Relaxed crystal structures

Cu2Hg2Zn (I4/mmm), relaxed in r2SCAN:
{"group": "I4/mmm", "cell": {"a": 3.079, "c": 16.937}, "sites": [["Zn", "2a", 0, 0, 0], ["Cu", "4e", 0, 0, 0.4236], ["Hg", "4e", 0, 0, 0.1805]]}

TlCu2Te2 (P-3m1), relaxed in r2SCAN:
{"group": "P-3m1", "cell": {"a": 4.245, "c": 8.276}, "sites": [["Tl", "1a", 0, 0, 0], ["Cu", "2d", "1/3", "2/3", 0.603], ["Te", "2d", "1/3", "2/3", 0.2866]]}

Tl2Cu5Te5 (Cmcm), relaxed in PBEsol:
{"group": "Cmcm", "cell": {"a": 3.961, "b": 15.738, "c": 18.271}, "sites": [["Tl", "8f", 0, 0.5063, 0.1178], ["Cu", "8f", 0, 0.2737, 0.0467], ["Cu", "8f", 0, 0.7927, 0.1469], ["Cu", "4c", 0, 0.3143, 0.25], ["Te", "8f", 0, 0.8739, 0.0206], ["Te", "8f", 0, 0.1835, 0.1648], ["Te", "4c", 0, 0.9159, 0.25]]}

LiCu2Te2 (Pmma), relaxed in r2SCAN:
{"group": "Pmma", "cell": {"a": 5.689, "b": 5.87, "c": 6.472}, "sites": [["Li", "2e", 0.25, 0, 0.3129], ["Cu", "4g", 0, 0.2729, 0], ["Te", "2e", 0.25, 0, 0.7587], ["Te", "2f", 0.25, 0.5, 0.2689]]}

TlCu3Te3 (Cmcm), relaxed in r2SCAN:
{"group": "Cmcm", "cell": {"a": 3.995, "b": 16.196, "c": 11.672}, "sites": [["Tl", "4b", 0, 0.5, 0], ["Cu", "8f", 0, 0.759, 0.0903], ["Cu", "4c", 0, 0.2723, 0.25], ["Te", "8f", 0, 0.1545, 0.0964], ["Te", "4c", 0, 0.8745, 0.25]]}

Rb2Cu5Te5 (Cmcm), relaxed in r2SCAN:
{"group": "Cmcm", "cell": {"a": 4.148, "b": 16.613, "c": 19.008}, "sites": [["Rb", "8f", 0, 0.5167, 0.1181], ["Cu", "8f", 0, 0.2736, 0.0446], ["Cu", "8f", 0, 0.7952, 0.1471], ["Cu", "4c", 0, 0.3187, 0.25], ["Te", "8f", 0, 0.8654, 0.0229], ["Te", "8f", 0, 0.1969, 0.1659], ["Te", "4c", 0, 0.9092, 0.25]]}

Li3Cu4Te4 (P4mm), relaxed in r2SCAN:
{"group": "P4mm", "cell": {"a": 5.886, "c": 6.457}, "sites": [["Li", "1a", 0, 0, 0.315], ["Li", "2c", 0.5, 0, 0.6989], ["Cu", "4d", 0.2732, 0.2732, 0.0094], ["Te", "1a", 0, 0, 0.7714], ["Te", "1b", 0.5, 0.5, 0.7223], ["Te", "2c", 0.5, 0, 0.2559]]}

CuCdSb (F-43m), relaxed in PBEsol:
{"group": "F-43m", "cell": {"a": 6.259}, "sites": [["Sb", "4a", 0, 0, 0], ["Cd", "4b", 0.5, 0.5, 0.5], ["Cu", "4c", 0.25, 0.25, 0.25]]}
